Relaxed structures: Be3Zn on amorphous HfO2

The learned potential PET-MAD made the oxide and the electrode by melting and quenching. DFT then relaxed the atoms toward forces of 0.1 eV/Å.

A periodic stack of oxide and electrode (Be92Hf42O84Zn31), relaxed in r2SCAN:
249
Lattice="10.5 0 0 0 10.5 0 0 0 27.3517" pbc="T T T"
O 8.644 3.145 0.099
Hf 3.658 5.756 0.136
Hf 5.249 0.17 0.383
O 1.004 2.225 0.879
O 6.644 9.152 0.948
Hf 6.652 7.052 1.058
O 10.454 7.811 1.067
O 8.772 0.825 1.514
O 0.348 4.658 1.539
O 3.135 4.317 1.636
O 5.206 5.81 1.593
O 1.623 10.028 1.57
O 2.764 6.905 1.661
O 4.346 9.613 1.943
Hf 10.079 9.706 1.884
O 5.886 1.137 2.196
O 8.365 6.464 2.212
Hf 10.35 6.322 2.437
Hf 1.659 3.283 2.478
Hf 2.75 8.762 2.703
O 8.525 8.926 2.956
O 6.228 7.642 3.133
Hf 6.501 9.696 3.084
Hf 3.905 5.525 3.171
Hf 8.831 1.828 3.311
O 10.386 0.427 3.506
O 2.675 1.834 3.505
O 0.81 7.864 3.49
Hf 4.671 1.823 3.648
O 5.053 3.866 3.637
O 0.071 3.019 3.793
O 2.15 4.817 3.995
O 7.779 3.412 4.131
O 3.768 7.429 4.052
O 7.702 0.522 4.218
Hf 8.115 7.257 4.206
O 9.62 5.733 4.332
O 2.158 9.782 4.547
O 4.988 10.469 4.457
Hf 1.111 1.085 5.003
O 6.791 6.062 5.205
O 6.92 8.765 5.183
Hf 9.394 3.927 5.391
Hf 6.162 4.081 5.426
Hf 5.27 7.517 5.378
O 9.408 8.295 5.491
Hf 0.936 8.391 5.459
O 9.546 1.749 5.565
O 5.202 2.242 5.612
O 4.38 5.407 5.665
Hf 8.685 10.247 5.886
O 2.087 2.618 6.122
Hf 2.137 4.726 6.069
O 0.327 10.191 6.275
O 1.879 6.856 6.386
Hf 5.135 0.347 6.537
O 7.839 3.919 6.678
O 0.22 4.63 6.745
O 4.499 8.854 6.657
O 7.078 0.46 6.831
Be 4.492 5.388 7.258
Be 2.921 2.366 7.426
Be 2.365 6.639 7.881
Be 7.367 4.086 8.114
Be 4.536 8.327 8.135
Be 0.21 5.046 8.293
Be 7.185 0.079 8.354
Be 3.053 4.554 8.502
Be 3.765 0.86 8.681
Be 5.278 4.176 8.966
Be 7.119 8.344 8.97
Be 5.665 1.773 9.231
Be 4.179 6.346 9.155
Zn 8.716 6.166 9.313
Be 0.299 7.263 9.316
Be 8.88 9.901 9.326
Be 5.354 10.104 9.413
Be 3.679 2.768 9.515
Zn 9.245 3.574 9.619
Be 8.236 1.358 9.712
Zn 1.224 3.443 9.836
Be 1.785 5.728 9.751
Zn 2.527 7.872 9.781
Zn 0.668 9.538 9.982
Be 7.037 3.048 10.065
Zn 1.979 1.149 10.26
Be 5.048 8.169 10.277
Be 3.391 9.815 10.262
Be 3.67 4.712 10.508
Be 10.268 1.316 10.553
Be 9.033 8.212 10.587
Be 4.271 1.172 10.72
Be 7.046 9.409 10.744
Be 7.094 7.145 10.869
Be 5.186 3.181 11.033
Be 6.561 1.116 11.234
Zn 7.307 4.806 11.42
Be 5.07 6.261 11.392
Be 8.632 2.319 11.554
Zn 0.815 6.755 11.571
Be 5.101 9.996 11.617
Be 8.72 10.471 11.604
Be 3.158 2.933 11.743
Be 1.836 4.668 11.781
Be 8.909 6.48 11.978
Be 1.013 2.54 12.179
Zn 10.045 4.429 12.301
Zn 3.158 8.387 12.314
Be 5.794 8.175 12.37
Zn 3.135 0.487 12.609
Be 6.759 2.908 12.582
Be 3.751 4.889 12.618
Be 8.021 8.27 12.582
Zn 10.454 8.867 12.718
Be 6.77 6.436 12.835
Be 6.776 9.963 12.82
Be 9.89 1.259 12.972
Be 5.489 1.139 13.168
Be 7.739 1.237 13.237
Be 8.611 3.015 13.639
Be 2.252 3.754 13.644
Be 2.171 6.106 13.555
Be 10.363 6.438 13.724
Be 8.727 10.007 13.747
Zn 4.55 6.806 13.818
Zn 4.658 3.16 13.898
Be 7.038 4.589 14.038
Be 4.841 9.516 13.971
Zn 1.409 1.048 14.325
Be 0.19 2.955 14.302
Be 8.165 6.403 14.314
Be 6.89 8.321 14.37
Be 2.684 9.555 14.532
Be 9.212 8.168 14.633
Be 3.88 0.884 14.843
Be 6.865 2.623 14.849
Be 9.371 4.616 14.761
Be 3.601 5.02 15.046
Be 8.897 1.272 15.127
Zn 1.139 7.809 15.097
Zn 6.194 0.43 15.411
Zn 1.183 5.119 15.485
Zn 2.683 2.829 15.802
Be 8.317 9.739 15.846
Be 5.51 4.125 15.909
Be 9.68 6.436 15.853
Zn 5.282 6.494 16.188
Be 7.85 7.624 16.189
Zn 7.639 5.077 16.312
Be 6.022 8.727 16.333
Be 4.117 9.842 16.288
Zn 0.222 2.143 16.633
Be 9.953 8.418 16.741
Zn 1.583 9.769 16.688
Be 7.678 1.081 17.12
Be 4.162 1.538 17.126
Be 9.96 4.598 17.144
Be 9.734 0.1 17.336
Be 3.846 3.806 17.46
Be 0.741 6.525 17.563
Be 5.646 10.427 17.735
Be 1.519 4.423 17.888
Be 4.538 8.221 17.862
Be 6.553 7.253 18.047
Zn 3.269 5.929 18.112
Zn 7.948 9.226 18.077
Zn 8.196 3.348 18.208
Zn 5.967 4.806 18.272
Zn 8.95 6.75 18.26
Be 2.367 2.503 18.402
Be 6.124 2.059 18.624
Be 0.032 3.023 18.684
Zn 3.451 10.31 18.675
Be 0.733 0.923 18.91
Zn 2.392 8.011 18.91
Zn 0.09 8.932 18.953
Be 8.785 1.192 19.101
Be 10.402 5.144 19.374
Be 5.915 8.89 19.369
Be 4.941 6.771 19.635
Be 7.267 6.17 19.756
Be 2.627 1.366 20.138
Hf 4.353 3.617 20.091
O 5.655 2.038 20.163
Be 1.77 9.845 20.261
O 8.275 0.594 20.498
O 0.135 5.248 20.926
O 6.121 9.097 20.869
Hf 1.219 3.387 21.029
O 2.924 4.605 21.148
O 7.447 6.483 21.247
O 4.812 6.85 21.208
Hf 6.369 0.541 21.279
Hf 10.018 0.153 21.413
O 2.727 1.898 21.61
O 10.321 2.1 21.831
O 1.534 9.995 21.88
O 5.366 4.193 22.021
Hf 9.226 6.02 22.085
O 9.781 8.502 22.202
Hf 6.307 7.763 22.426
Hf 3.94 5.624 22.599
O 7.179 1.684 22.744
O 8.634 4.19 22.726
O 4.946 0.497 22.877
Hf 1.234 8.211 22.935
Hf 3.006 0.508 23.073
O 2.183 6.462 23.072
Hf 6.765 3.558 23.232
O 7.058 9.559 23.226
O 1.002 3.675 23.292
O 9.654 0.384 23.468
O 7.917 7.114 23.682
O 2.99 9.049 23.696
Hf 9.841 2.504 23.809
O 10.326 6.358 23.763
O 4.939 7.163 23.815
O 3.433 4.459 24.239
Hf 8.903 9.018 24.178
Hf 6.456 0.676 24.561
Hf 1.389 5.175 24.584
O 0.485 8.822 24.622
O 5.477 2.577 24.701
O 2.577 1.357 24.825
O 7.02 4.781 24.805
O 8.005 2.31 24.986
O 9.86 4.194 25.137
Hf 8.7 6.002 25.344
Hf 3.957 8.265 25.382
O 7.993 10.244 25.533
Hf 3.673 2.954 25.611
O 5.125 9.95 25.705
O 0.054 1.842 25.883
O 2.51 6.764 25.91
O 9.081 7.883 25.915
O 2.048 4.046 26.326
O 0.15 5.934 26.435
Hf 6.848 3.65 26.455
Hf 0.63 7.962 26.522
O 2.389 9.263 26.467
Hf 8.777 1.104 26.802
O 4.876 4.124 26.819
O 6.587 1.487 26.878
O 4.972 7.237 26.866
Hf 1.683 0.622 26.961
Hf 0.071 3.765 27.049
O 7.532 5.663 27.056
O 10.289 10.092 27.143
O 3.605 1.382 27.246

A periodic stack of oxide and electrode (Be92Hf42O84Zn31), relaxed in r2SCAN:
249
Lattice="10.5 0 0 0 10.5 0 0 0 26.542" pbc="T T T"
O 0.582 0.598 0.078
O 6.714 9.039 0.199
O 9.373 8.089 0.322
Hf 5.381 3.355 0.381
O 4.915 1.255 0.52
O 7.222 2.565 0.476
Hf 6.927 0.529 0.658
Hf 2.425 7.443 0.867
O 1.056 5.855 1.032
O 3.703 9.072 1.004
O 8.646 0.719 1.743
O 2.421 0.914 1.702
Hf 5.433 8.264 1.716
O 3.967 3.291 1.784
O 4.036 6.59 1.795
O 7.09 7.048 1.751
Hf 0.261 1.546 1.875
O 9.626 3.338 1.909
O 6.27 4.479 2.176
O 1.189 8.547 2.163
Hf 9.67 8.114 2.335
O 5.937 10.133 2.358
Hf 4.255 1.188 2.59
O 9.265 6.224 2.637
Hf 7.769 3.057 2.684
Hf 0.281 4.822 2.687
O 1.331 3.027 2.929
Hf 4.137 4.875 2.97
O 6.274 1.819 3.085
O 0.357 0.453 3.557
O 2.205 5.438 3.55
Hf 7.102 6.134 3.588
O 8.441 9.01 3.648
O 5.685 7.858 3.712
Hf 1.645 9.436 4.016
O 3.496 10.256 3.97
Hf 7.356 0.231 4.057
O 8.63 1.809 4.209
O 3.88 2.339 4.206
O 8.05 4.42 4.177
O 0.197 7.807 4.299
O 5.354 5.374 4.451
Hf 2.093 3.461 4.74
O 0.201 4.78 4.749
O 2.825 7.852 4.758
O 8.035 6.806 5.24
Hf 4.656 8.582 5.308
O 5.734 10.464 5.265
Hf 1.51 6.415 5.354
Hf 10.254 1.311 5.55
Hf 9.267 8.358 5.724
O 1.872 1.655 5.758
O 0.625 9.762 5.814
Hf 3.908 1.13 5.864
O 8.546 10.359 5.868
Hf 8.87 4.928 6.074
O 2.668 4.934 6.241
Hf 4.95 4.838 6.398
O 9.645 3.054 6.496
O 10.291 6.502 6.475
O 6.913 4.504 6.623
O 5.044 7.134 6.591
O 3.542 9.767 6.577
O 4.555 2.831 6.729
Be 0.625 9.501 7.349
Be 8.695 0.166 7.456
Be 2.728 5.419 7.827
Be 0.207 7.159 7.842
Be 9.408 2.485 7.931
Be 3.186 9.757 8.031
Be 4.518 6.98 8.064
Be 6.977 4.741 8.167
Be 4.447 2.661 8.298
Be 9.398 8.822 8.518
Be 2.308 7.497 8.605
Be 10.477 0.722 8.774
Zn 8.42 6.478 8.783
Zn 7.192 1.803 8.877
Be 4.625 4.997 8.916
Zn 7.434 9.858 9.145
Be 2.671 1.367 9.392
Zn 4.939 0.48 9.454
Zn 1.043 5.585 9.49
Zn 1.481 9.559 9.494
Zn 8.453 3.799 9.719
Zn 0.472 2.956 9.778
Zn 2.903 3.789 9.752
Be 3.703 8.737 9.777
Be 5.94 3.534 9.857
Be 6.179 5.946 9.893
Be 10.405 7.561 9.956
Be 4.075 6.665 10.266
Zn 5.942 8.347 10.357
Be 8.343 8.123 10.467
Be 9.844 9.78 10.481
Be 9.177 1.504 10.845
Be 0.885 0.765 10.896
Be 2.074 7.491 10.88
Be 4.757 4.776 11.132
Zn 9.355 5.836 11.142
Be 3.162 0.187 11.399
Be 4.591 2.468 11.446
Be 7.081 2.514 11.448
Be 2.313 2.286 11.583
Be 7.008 4.754 11.599
Zn 7.507 0.029 11.687
Zn 1.093 4.628 11.906
Be 3.888 8.27 11.894
Be 1.369 9.358 11.894
Be 9.04 3.712 12.035
Be 5.582 6.521 11.996
Be 0.137 2.216 12.345
Be 3.447 6.157 12.403
Zn 9.985 8.022 12.393
Be 10.039 0.112 12.461
Zn 7.297 8.15 12.559
Be 3.332 3.958 12.66
Be 1.625 0.686 12.927
Be 8.617 1.784 13.017
Be 1.964 7.671 13.053
Be 3.578 1.697 13.309
Zn 5.482 9.785 13.28
Zn 5.915 1.725 13.473
Be 10.07 5.693 13.481
Zn 7.359 3.676 13.705
Be 3.185 9.731 13.691
Zn 6.993 6.091 13.85
Be 4.813 7.542 13.769
Zn 1.636 3.078 14.033
Be 1.96 5.629 13.957
Be 9.696 3.417 14.136
Zn 8.282 10.033 14.15
Be 1.217 9.409 14.208
Zn 4.602 5.033 14.29
Be 8.842 7.551 14.524
Zn 10.416 1.048 14.646
Be 0.583 7.271 14.731
Be 6.646 8.269 14.908
Be 2.303 0.976 15.014
Be 2.727 7.862 15
Be 7.915 1.884 15.115
Be 4.411 0.712 15.202
Be 8.835 5.301 15.198
Be 3.618 2.817 15.344
Be 0.461 4.658 15.4
Be 4.728 8.909 15.459
Be 10.087 9.205 15.595
Be 5.961 2.815 15.697
Be 6.746 4.859 15.778
Be 5.187 6.728 15.908
Zn 6.512 0.01 16.013
Be 2.905 9.764 16.049
Be 7.563 6.801 16.161
Be 1.304 2.477 16.337
Be 8.184 8.805 16.326
Be 8.884 0.375 16.427
Be 9.73 7.335 16.479
Zn 9.315 3.129 16.554
Be 4.949 4.502 16.645
Zn 1.742 6.197 16.584
Be 1.252 8.489 16.776
Be 0.917 0.225 16.958
Be 3.407 7.996 17.002
Be 3.072 1.195 17.125
Be 6.253 8.3 17.144
Be 7.514 1.73 17.308
Be 4.691 9.951 17.53
Zn 3.068 3.728 17.613
Be 0.596 4.243 17.61
Zn 8.765 5.363 17.585
Be 6.806 3.795 17.653
Be 9.802 9.31 17.66
Be 6.218 6.018 17.787
Be 3.834 6.063 17.842
Zn 5.217 2.123 17.881
Be 8.224 7.586 18.096
Be 9.655 1.314 18.181
Be 2.765 9.655 18.212
Be 7.486 9.958 18.24
Be 1.525 2.326 18.508
Zn 10.49 7.251 18.762
Be 2.254 7.61 18.773
Be 4.998 4.621 18.911
Be 4.622 7.936 18.867
Zn 1.827 5.328 19.185
Be 0.94 9.787 19.229
O 9.469 1.885 19.572
O 7.217 10.012 19.805
Hf 3.508 1.036 20.04
O 1.782 2.09 20.018
O 5.352 1.958 20.085
Be 5.993 6.282 20.062
Hf 7.561 1.512 20.193
Hf 8.665 4.96 20.233
O 5.032 7.565 20.431
O 5.061 4.903 20.51
O 0.611 10.306 20.704
O 7.406 3.475 20.908
O 7.304 6.319 20.923
Hf 0.176 1.881 21.234
O 10.164 3.943 21.229
O 2.17 4.882 21.216
Hf 5.774 9.487 21.152
O 9.821 6.688 21.34
O 3.95 10.063 21.272
Hf 3.658 6.176 21.508
Hf 0.388 8.592 21.672
Hf 5.49 3.233 21.786
O 8.906 1.182 21.904
O 6.449 0.827 22.006
O 3.763 2.204 22.13
O 1.883 7.226 22.201
Hf 0.576 5.389 22.348
Hf 8.034 7.03 22.689
O 6.438 8.588 22.808
O 9.246 8.699 22.775
O 4.244 4.612 22.908
O 1.033 2.173 23.068
O 9.086 5.309 23.285
O 4.149 7.137 23.326
O 1.076 9.363 23.479
Hf 7.761 1.22 23.567
O 6.569 2.967 23.571
O 6.616 5.791 23.625
Hf 2.891 3.012 23.714
O 1.562 4.606 23.966
Hf 2.458 8.008 24.158
O 8.996 2.68 24.387
O 0.435 6.948 24.409
Hf 7.846 4.322 24.503
O 9.339 0.203 24.649
Hf 4.8 5.652 24.676
O 8.027 7.893 24.707
Hf 5.828 8.971 24.739
O 3.877 9.446 24.824
Hf 0.253 1.738 24.937
Hf 9.954 8.788 24.864
O 6.632 0.318 25.021
O 2.472 1.519 25.038
O 4.131 3.785 25.335
O 2.863 6.482 25.607
Hf 0.568 5.261 25.687
O 5.553 7.242 25.809
O 9.019 5.381 25.946
O 6.416 4.933 25.961
O 1.58 8.788 25.969
O 0.533 3.327 26.105
Hf 2.664 0.067 26.409
Hf 7.628 6.847 26.384

A periodic stack of oxide and electrode (Be92Hf42O84Zn31), relaxed in r2SCAN:
249
Lattice="10.5 0 0 0 10.5 0 0 0 26.3819" pbc="T T T"
O 0.842 0.856 0.133
Hf 8.658 7.447 0.126
Hf 2.627 10.15 0.067
O 7.926 3.045 0.625
Hf 1.331 4.672 0.597
Hf 6.003 9.617 0.716
O 7.682 5.867 1.146
O 10.227 6.088 1.089
O 10.48 3.305 1.314
O 4.89 2.783 1.363
O 4.826 5.763 1.449
O 2.324 6.291 1.369
O 9.744 8.793 1.423
O 7.308 8.244 1.524
O 4.149 0.146 1.599
Hf 6.733 1.94 1.835
Hf 10.455 1.379 1.858
O 4.818 8.225 1.855
O 1.885 9.478 1.943
Hf 8.825 4.434 1.97
Hf 0.912 7.717 1.976
O 2.633 3.882 2.083
O 7.404 0.062 2.151
Hf 6.317 6.676 2.441
O 1.613 1.477 2.774
Hf 3.704 2.306 3.022
O 8.531 2.439 3.016
Hf 3.465 5.534 3.048
Hf 8.579 9.193 3.096
Hf 3.576 9.319 3.189
O 7.316 4.966 3.445
O 2.562 7.446 3.437
O 10.082 4.953 3.546
O 9.931 0.243 3.63
O 5.667 1.633 3.55
O 10.307 7.711 3.795
O 7.644 7.646 3.899
O 4.48 3.888 4.126
O 5.077 6.387 4.069
O 3.488 0.622 4.25
O 5.005 9.034 4.64
Hf 1.407 0.801 4.746
O 2.199 2.806 4.757
O 2.231 5.354 4.76
Hf 8.861 6.257 4.759
O 1.842 9.373 4.798
Hf 8.577 1.595 4.928
O 7.536 10.312 5.024
Hf 0.505 4.098 5.213
Hf 6.356 4.357 5.213
Hf 1.563 7.424 5.247
O 10.44 2.123 5.324
Hf 5.42 0.516 5.368
O 8.762 4.189 5.546
O 6.841 2.383 5.683
O 0.095 6.143 5.943
O 7.066 6.173 5.854
Hf 5.235 7.373 5.958
Hf 3.382 3.848 6.132
O 4.231 2.047 6.314
O 4.874 5.132 6.385
O 3.225 7.386 6.382
Be 7.451 9.861 6.649
O 1.598 4.155 6.985
Be 8.685 4.167 7.111
Be 7.327 2.376 7.262
Be 7.685 6.368 7.311
Be 9.856 6.499 7.282
Be 4.208 1.191 7.629
Be 5.205 9.581 7.67
Be 3.066 8.108 7.753
Be 8.868 0.444 7.915
Be 6.317 0.691 8.006
Be 8.787 8.436 7.961
Be 0.697 9.247 8.148
Be 0.726 4.009 8.22
Be 0.653 1.008 8.335
Be 9.5 2.639 8.462
Be 2.776 10.163 8.542
Zn 6.288 7.577 8.583
Be 7.294 3.96 8.74
Be 9.214 5.181 8.84
Zn 5.237 2.598 9.218
Be 7.23 9.726 9.171
Zn 0.1 7.205 9.298
Be 4.81 0.279 9.432
Be 2.896 1.545 9.504
Zn 3.452 6.373 9.47
Be 4.321 8.559 9.466
Zn 7.6 1.574 9.672
Be 2.12 8.414 9.746
Be 9.662 9.533 9.824
Be 0.87 2.584 9.863
Zn 2.843 3.949 9.894
Be 9.782 1.2 10.102
Be 5.155 4.756 10.084
Be 1.191 0.126 10.21
Be 8.073 7.95 10.222
Be 7.331 5.434 10.358
Be 9.009 3.459 10.464
Be 5.497 6.853 10.741
Be 3.236 10.062 10.764
Be 6.663 3.325 10.971
Zn 9.5 5.879 11.169
Be 8.037 10.148 11.345
Be 5.991 1.244 11.365
Be 3.591 7.948 11.425
Be 4.583 3.216 11.519
Zn 1.441 6.514 11.514
Zn 5.689 9.236 11.495
Be 10.158 0.011 11.83
Zn 2.489 1.779 11.833
Be 3.745 5.482 11.761
Zn 0.536 3.959 11.911
Be 1.636 9.075 11.9
Be 8.199 1.805 12.023
Zn 7.319 6.906 12.222
Be 8.139 4.161 12.305
Be 5.856 4.968 12.274
Zn 9.481 8.346 12.387
Be 5.035 7.093 12.811
Be 6.176 2.744 13.111
Zn 3.647 9.599 13.197
Be 2.928 7.149 13.278
Zn 6.02 0.281 13.526
Be 8.819 10.459 13.521
Be 9.482 2.797 13.655
Zn 3.833 2.918 13.674
Be 1.984 5.195 13.766
Zn 0.685 9.869 13.817
Zn 1.316 2.838 13.973
Be 4.206 5.494 13.97
Zn 8.793 6.47 14.103
Zn 0.77 7.205 14.266
Be 7.84 4.061 14.368
Zn 7.19 8.793 14.438
Zn 6.257 6.301 14.68
Zn 7.739 1.57 14.787
Be 5.481 4.05 14.947
Be 10.211 4.697 14.926
Be 2.493 8.921 15.079
Be 9.454 8.734 15.18
Zn 2.751 1.099 15.251
Zn 10.302 1.197 15.261
Be 5.42 1.821 15.3
Be 2.787 6.659 15.312
Be 4.596 9.849 15.439
Zn 3.206 4.327 15.817
Be 9.056 3.162 15.951
Be 8.144 5.207 16.08
Be 9.882 6.609 16.122
Be 6.944 3.264 16.151
Be 0.663 9.725 16.21
Be 0.797 3.152 16.345
Be 1.235 5.581 16.283
Be 7.955 7.475 16.266
Be 5.911 8.072 16.326
Be 3.724 8.086 16.658
Be 1.497 7.819 16.781
Be 2.657 9.969 16.993
Be 5.096 3.055 17.143
Be 4.366 0.995 17.168
Be 10.011 4.66 17.204
Zn 5.777 5.378 17.193
Be 1.08 1.089 17.429
Zn 6.804 1.191 17.405
Be 2.959 6.223 17.443
Be 9.822 8.378 17.391
Be 7.588 9.276 17.57
Zn 9.305 0.263 17.743
Be 2.961 2.425 17.695
Be 8.73 6.22 17.842
Zn 5.235 9.583 17.767
Be 7.841 3.85 17.947
Be 9.799 2.604 17.955
Be 6.864 7.448 18.094
Zn 1.668 4.379 18.189
Be 0.341 6.474 18.44
Be 4.711 7.153 18.441
Be 0.946 9.608 18.483
Be 3.95 4.375 18.602
Be 2.832 0.506 18.754
Be 1.376 2.368 19.148
Be 7.115 5.694 19.1
Be 8.675 7.889 19.076
Be 9.19 4.483 19.253
Hf 4.625 2.014 19.796
O 0.784 6.243 20.003
O 4.498 7.47 19.992
O 4.408 4.03 20.104
O 0.661 9.686 20.085
O 3.359 0.295 20.246
O 6.641 2.285 20.402
O 6.602 5.803 20.583
O 8.864 7.968 20.643
O 0.996 2.318 20.664
O 9.392 4.302 20.816
Hf 6.859 7.9 20.909
O 6.028 9.748 20.915
Hf 0.929 4.373 20.957
Hf 0.358 7.863 21.082
Hf 4.456 5.716 21.206
Hf 3.919 9.078 21.18
Hf 7.39 4.019 21.286
Hf 0.16 0.586 21.428
O 8.757 0.53 21.902
O 2.635 5.199 21.888
O 2.237 8.325 21.931
Hf 6.677 0.948 21.951
O 4.697 1.618 21.955
O 5.175 7.518 22.304
O 5.486 4.795 22.624
O 0.002 9.358 22.719
O 8.028 5.237 22.807
O 0.251 6.686 22.784
O 7.49 8.329 22.896
O 7.338 2.665 22.974
O 1.253 1.334 23.059
O 0.699 3.93 23.06
O 4.324 9.828 23.055
Hf 3.31 1.111 23.419
O 3.53 3.141 23.821
O 6.818 0.222 23.867
Hf 2.399 4.837 23.913
Hf 9.747 5.257 23.86
Hf 8.77 9.572 23.86
Hf 5.71 8.649 23.98
Hf 1.362 8.153 24.114
Hf 6.558 5.261 24.238
O 2.963 6.849 24.239
O 2.143 9.967 24.445
Hf 0.352 2.06 24.74
O 9.312 3.345 24.741
O 9.21 0.8 24.896
Hf 7.573 2.086 24.983
O 5.543 6.773 25.014
O 9.915 8.286 25.001
O 8.33 6.011 25.102
O 6.02 3.587 25.193
O 0.832 5.569 25.154
O 3.723 1.168 25.421
O 7.316 8.84 25.508
O 1.759 3.166 25.637
O 3.398 4.947 25.82
O 4.526 9.003 25.752
Hf 4.19 3.08 25.872
O 1.991 8.164 26.217
Hf 3.799 6.95 26.257
O 6.432 1.009 26.378
